Relaxed point defects in La3Ni2Cu3 (Cmcm)

Each is one defect in a periodic cell, named by the atoms that it adds and removes. Nearby atoms may have rearranged, and its site needn't be the most stable one. Unless it was free, the lattice is the bulk crystal's, which may come from another functional.

One interstitial N atom (Cu30La30NNi20), relaxed in r2SCAN with the lattice free:
81
Lattice="0 10.6639 0 -10.0939 -5.332 0 0 0 15.7331" pbc="T T T"
Cu -8.076 0.91 0.839
Cu -4.039 0.91 0.839
Cu -0.017 0.881 0.837
Cu -6.057 6.222 0.845
Cu -2.004 6.213 0.837
La -8.087 3.908 1.398
La -4.027 3.908 1.398
La -0.007 3.893 1.401
La -2.014 9.225 1.401
La -6.057 -1.404 1.55
Ni -6.057 1.974 1.772
Ni -8.091 -3.559 1.86
Ni -2.019 1.817 1.852
Ni -4.024 7.105 1.86
Ni -0.002 7.149 1.852
La -10.041 -4.285 3.928
Cu -7.987 -2.097 3.928
Cu -4.127 -2.097 3.928
N -6.057 -0.838 3.928
La -7.905 0.911 3.928
La -4.209 0.911 3.928
Cu -10.039 3.151 3.928
Cu -6.057 3.246 3.928
Cu -2.076 3.151 3.928
La -6.057 6.335 3.928
La -2.073 6.378 3.928
Ni -8.091 -3.559 5.997
Ni -2.019 1.817 6.004
Ni -4.024 7.105 5.997
Ni -0.002 7.149 6.004
Ni -6.057 1.974 6.084
La -6.057 -1.404 6.306
La -8.087 3.908 6.459
La -4.027 3.908 6.459
La -0.007 3.893 6.455
La -2.014 9.225 6.455
Cu -8.076 0.91 7.018
Cu -4.039 0.91 7.018
Cu -0.017 0.881 7.02
Cu -6.057 6.222 7.011
Cu -2.004 6.213 7.02
Cu -8.062 -0.898 8.693
Cu -4.053 -0.898 8.693
Cu -6.057 4.422 8.7
Cu -2.011 4.43 8.718
Cu -0.01 9.762 8.718
La -8.076 -3.911 9.256
La -6.057 1.412 9.273
La -2.019 1.418 9.27
La -4.039 6.753 9.256
La -0.001 6.75 9.27
Ni -10.078 -1.834 9.722
Ni -6.057 -1.821 9.739
Ni -8.08 3.502 9.727
Ni -4.034 3.502 9.727
Ni -2.037 8.83 9.721
Cu -10.083 -3.23 11.795
La -8.068 -1.041 11.795
La -4.047 -1.041 11.795
Cu -8.072 2.103 11.795
Cu -4.042 2.103 11.795
La -6.057 4.295 11.795
La -2.016 4.293 11.795
Cu -6.057 7.43 11.795
Cu -2.031 7.434 11.795
La -0.004 9.625 11.795
Ni -6.057 -1.821 13.85
Ni -10.078 -1.834 13.868
Ni -8.08 3.502 13.862
Ni -4.034 3.502 13.862
Ni -2.037 8.83 13.868
La -8.076 -3.911 14.333
La -6.057 1.412 14.317
La -2.019 1.418 14.32
La -4.039 6.753 14.333
La -0.001 6.75 14.32
Cu -8.062 -0.898 14.897
Cu -4.053 -0.898 14.897
Cu -6.057 4.422 14.889
Cu -2.011 4.43 14.871
Cu -0.01 9.762 14.871

One interstitial F atom (Cu30FLa30Ni20), relaxed in r2SCAN with the lattice free:
81
Lattice="0 10.6829 0.0003 -10.1033 -5.3414 -0.0001 0 0 15.7254" pbc="T T T"
Cu -8.066 0.879 0.792
Cu -4.064 0.879 0.792
Cu -0.006 0.868 0.829
Cu -6.065 6.221 0.815
Cu -2.021 6.21 0.829
La -6.065 -1.434 1.368
La -8.08 3.886 1.37
La -4.05 3.886 1.37
La -0.001 3.893 1.373
La -2.026 9.235 1.373
Ni -8.089 -3.533 1.831
Ni -10.09 1.799 1.829
Ni -6.065 1.809 1.821
Ni -2.04 1.799 1.829
Ni -4.041 7.15 1.831
Cu -8.088 -2.128 3.898
Cu -4.042 -2.128 3.898
La -8.083 1.018 3.897
La -4.046 1.018 3.897
La -0.007 1.013 3.898
Cu -10.101 3.206 3.898
Cu -6.065 3.21 3.897
Cu -2.028 3.206 3.898
La -6.065 6.369 3.898
La -2.02 6.354 3.898
Ni -8.088 -3.533 5.965
Ni -10.09 1.799 5.966
Ni -6.065 1.809 5.973
Ni -2.04 1.799 5.966
Ni -4.041 7.15 5.965
La -6.065 -1.434 6.426
La -8.079 3.885 6.425
La -4.05 3.885 6.425
La -0.001 3.893 6.423
La -2.026 9.234 6.423
Cu -8.066 0.879 7.002
Cu -4.064 0.879 7.002
Cu -0.005 0.868 6.966
Cu -6.065 6.221 6.981
Cu -2.021 6.21 6.966
Cu -8.073 -0.927 8.687
Cu -4.057 -0.927 8.687
Cu -6.065 4.403 8.667
Cu -2.024 4.42 8.671
Cu -0.002 9.761 8.671
La -8.091 -3.949 9.214
La -2.02 1.411 9.212
La -4.039 6.734 9.214
La -0.006 6.752 9.212
La -6.065 1.387 9.316
Ni -6.065 -1.997 9.618
Ni -8.079 3.488 9.693
Ni -4.051 3.488 9.693
Ni -0.002 3.493 9.688
Ni -2.024 8.834 9.688
La -8.059 -1.062 11.76
La -4.071 -1.062 11.76
F -6.065 0.507 11.761
Cu -0.027 2.119 11.76
Cu -8.306 2.178 11.761
Cu -3.824 2.178 11.761
La -6.065 4.34 11.76
La -1.992 4.344 11.76
Cu -6.065 7.409 11.761
Cu -2 7.46 11.761
La -0.035 9.685 11.76
Ni -8.079 3.488 13.829
Ni -4.051 3.488 13.829
Ni -0.002 3.493 13.832
Ni -2.024 8.835 13.833
Ni -6.065 -1.997 13.902
La -6.065 1.388 14.206
La -8.091 -3.949 14.307
La -2.02 1.411 14.309
La -4.039 6.733 14.307
La -0.006 6.753 14.309
Cu -8.073 -0.927 14.833
Cu -4.057 -0.927 14.833
Cu -2.024 4.42 14.85
Cu -0.002 9.762 14.85
Cu -6.065 4.404 14.854

One interstitial H atom (Cu30HLa30Ni20), relaxed in r2SCAN with the lattice free:
81
Lattice="-0.024 10.6381 0 -10.075 -5.2965 0 0 0 15.7829" pbc="T T T"
Cu -10.067 -4.396 0.84
Cu -8.071 0.919 0.844
Cu -6.071 6.229 0.842
Cu -4.036 0.896 0.856
Cu -2.028 6.211 0.855
La -6.054 -1.408 1.401
La -8.078 3.931 1.408
La -4.043 3.906 1.408
La -0.008 3.899 1.406
La -2.037 9.223 1.407
Ni -8.056 -3.478 1.873
Ni -10.087 1.844 1.871
Ni -6.051 1.835 1.868
Ni -2.011 1.821 1.869
Ni -4.05 7.145 1.871
La -10.07 -4.258 3.942
Cu -8.058 -2.075 3.942
Cu -4.024 -2.088 3.942
La -4.031 1.043 3.942
La -8.067 1.06 3.942
Cu -10.086 3.246 3.942
Cu -6.054 3.236 3.942
Cu -2.013 3.225 3.942
La -6.059 6.372 3.942
La -2.027 6.358 3.942
Ni -8.056 -3.478 6.012
Ni -10.087 1.844 6.014
Ni -6.051 1.835 6.017
Ni -2.011 1.821 6.016
Ni -4.05 7.145 6.014
La -6.054 -1.408 6.484
La -8.078 3.931 6.477
La -4.043 3.906 6.477
La -0.008 3.899 6.479
La -2.037 9.223 6.478
Cu -10.067 -4.396 7.045
Cu -8.071 0.919 7.041
Cu -4.036 0.896 7.029
Cu -6.071 6.229 7.043
Cu -2.028 6.211 7.029
Cu -8.074 -0.876 8.74
Cu -4.034 -0.89 8.738
Cu -6.057 4.436 8.74
Cu -2.027 4.425 8.737
Cu -10.093 4.454 8.746
La -8.047 -3.892 9.336
La -6.051 1.429 9.293
La -2.03 1.416 9.288
La -4.034 6.746 9.282
La -0.016 6.745 9.295
Ni -8.08 3.489 9.743
Ni -6.057 -1.809 9.762
Ni -4.043 3.499 9.765
Ni -0.013 3.495 9.769
Ni -2.038 8.823 9.768
La -4.099 -1.07 11.834
La -8.096 -1.001 11.834
Cu -8.097 2.117 11.834
Cu -4.047 2.107 11.834
Cu -0.135 2.129 11.834
La -10.087 4.339 11.834
La -6.095 4.305 11.834
La -2.046 4.311 11.834
H -7.605 6.382 11.834
Cu -6.161 7.38 11.834
Cu -2.021 7.443 11.834
Ni -6.057 -1.809 13.906
Ni -8.08 3.489 13.925
Ni -4.043 3.499 13.903
Ni -0.013 3.495 13.899
Ni -2.038 8.823 13.9
La -8.047 -3.892 14.332
La -6.051 1.429 14.375
La -2.03 1.416 14.38
La -4.034 6.746 14.386
La -0.016 6.745 14.373
Cu -8.074 -0.876 14.928
Cu -4.034 -0.89 14.93
Cu -6.057 4.436 14.927
Cu -2.027 4.425 14.931
Cu -10.093 4.454 14.922

One interstitial O atom (Cu30La30Ni20O), relaxed in r2SCAN with the lattice free:
81
Lattice="0.0001 10.6939 0 -10.1136 -5.3464 0 0 0 15.6769" pbc="T T T"
Cu -10.09 -4.448 0.785
Cu -8.102 0.896 0.82
Cu -4.051 0.889 0.845
Cu -6.114 6.246 0.785
Cu -2.04 6.236 0.845
La -6.086 -1.444 1.374
La -8.102 3.929 1.375
La -4.06 3.915 1.383
La -0.004 3.902 1.374
La -2.031 9.262 1.383
Ni -8.102 -3.52 1.83
Ni -6.077 1.827 1.837
Ni -2.006 1.816 1.833
Ni -4.085 7.163 1.833
Ni -0.013 7.174 1.837
Cu -8.102 -2.121 3.9
Cu -4.069 -2.124 3.9
La -8.102 1.039 3.9
La -4.051 1.029 3.9
La -0.001 1.032 3.9
Cu -6.082 3.23 3.9
Cu -2.022 3.222 3.9
La -6.089 6.379 3.9
La -2.039 6.376 3.9
Cu -0.009 8.577 3.9
Ni -8.102 -3.52 5.97
Ni -6.077 1.827 5.963
Ni -2.006 1.816 5.967
Ni -4.085 7.163 5.967
Ni -0.013 7.174 5.963
La -6.086 -1.444 6.426
La -8.102 3.929 6.425
La -4.06 3.915 6.417
La -0.004 3.902 6.426
La -2.031 9.262 6.417
Cu -10.09 -4.448 7.015
Cu -8.102 0.896 6.98
Cu -4.051 0.889 6.955
Cu -6.114 6.246 7.015
Cu -2.04 6.236 6.955
Cu -8.102 -0.93 8.662
Cu -4.049 -0.897 8.656
Cu -6.09 4.427 8.673
Cu -2.041 4.449 8.656
Cu 0 9.773 8.673
La -6.069 1.409 9.201
La -2.038 1.438 9.197
La -4.052 6.785 9.197
La -0.022 6.756 9.201
La -8.102 -3.961 9.446
Ni -8.102 3.326 9.58
Ni -6.075 -1.811 9.679
Ni -4.056 3.514 9.66
Ni -0.016 3.535 9.679
Ni -2.035 8.861 9.66
La -8.102 -0.959 11.738
La -4.028 -0.98 11.738
Cu -8.102 2.072 11.738
Cu -4.066 2.167 11.738
Cu -0.205 2.201 11.738
La -10.008 4.362 11.738
La -6.197 4.362 11.738
La -2.063 4.367 11.738
O -8.102 5.868 11.738
Cu -5.885 7.548 11.738
Cu -2.025 7.514 11.738
Ni -6.075 -1.811 13.798
Ni -4.056 3.514 13.817
Ni -0.016 3.535 13.798
Ni -2.035 8.861 13.817
Ni -8.102 3.326 13.897
La -8.102 -3.961 14.031
La -6.069 1.409 14.276
La -2.038 1.438 14.28
La -4.052 6.785 14.28
La -0.022 6.756 14.276
Cu -8.102 -0.93 14.815
Cu -4.049 -0.897 14.821
Cu -6.09 4.427 14.804
Cu -2.041 4.449 14.821
Cu 0 9.773 14.804

One interstitial C atom (CCu30La30Ni20), relaxed in r2SCAN with the lattice free:
81
Lattice="0 10.6647 0 -10.097 -5.3324 0 0 0 15.753" pbc="T T T"
Cu -8.078 0.886 0.832
Cu -4.026 0.89 0.842
Cu -0.004 0.868 0.848
Cu -6.055 6.2 0.848
Cu -2.034 6.223 0.842
La -6.053 -1.432 1.384
La -8.078 3.884 1.408
La -4.038 3.898 1.401
La -0.006 3.9 1.384
La -2.021 9.23 1.401
Ni -8.078 -3.534 1.88
Ni -6.052 1.805 1.858
Ni -2.011 1.829 1.852
Ni -0.008 7.137 1.858
Ni -4.048 7.161 1.852
La -10.087 -4.305 3.928
Cu -8.078 -2.109 3.928
Cu -4.051 -2.113 3.928
La -8.078 1.013 3.928
La -4.034 1.026 3.928
Cu -10.095 3.205 3.928
Cu -6.061 3.205 3.928
Cu -2.009 3.219 3.928
La -6.069 6.359 3.928
La -2.026 6.359 3.928
Ni -8.078 -3.534 5.975
Ni -6.052 1.805 5.998
Ni -2.011 1.829 6.003
Ni -0.008 7.137 5.998
Ni -4.048 7.161 6.003
La -8.078 3.884 6.447
La -6.053 -1.432 6.472
La -4.038 3.898 6.455
La -0.006 3.9 6.472
La -2.021 9.23 6.455
Cu -8.078 0.886 7.023
Cu -4.026 0.89 7.014
Cu -0.004 0.868 7.007
Cu -6.055 6.2 7.007
Cu -2.034 6.223 7.014
Cu -8.078 -0.892 8.725
Cu -4.009 -0.889 8.71
Cu -6.057 4.401 8.697
Cu -2.05 4.443 8.71
Cu -0.002 9.734 8.697
La -8.078 -3.93 9.301
La -6.048 1.408 9.272
La -2.022 1.43 9.284
La -0.012 6.74 9.272
La -4.038 6.762 9.284
Ni -8.078 3.345 9.65
Ni -6.025 -1.764 9.733
Ni -4.041 3.498 9.724
Ni -0.035 3.569 9.733
Ni -2.019 8.831 9.724
Cu -9.886 -3.287 11.804
Cu -6.27 -3.287 11.804
La -8.078 -1.058 11.804
La -4.093 -1.064 11.804
Cu -8.078 2.06 11.804
Cu -4.097 2.165 11.804
La -1.966 4.268 11.804
La -9.91 4.403 11.804
La -6.247 4.403 11.804
C -8.078 6.269 11.804
Cu -1.962 7.497 11.804
Ni -6.025 -1.764 13.875
Ni -4.041 3.498 13.884
Ni -0.035 3.569 13.875
Ni -2.019 8.831 13.884
Ni -8.078 3.345 13.958
La -8.078 -3.93 14.307
La -6.048 1.408 14.336
La -2.022 1.43 14.324
La -0.012 6.74 14.336
La -4.038 6.762 14.324
Cu -8.078 -0.892 14.883
Cu -4.009 -0.889 14.899
Cu -6.057 4.401 14.911
Cu -2.05 4.443 14.899
Cu -0.002 9.734 14.911
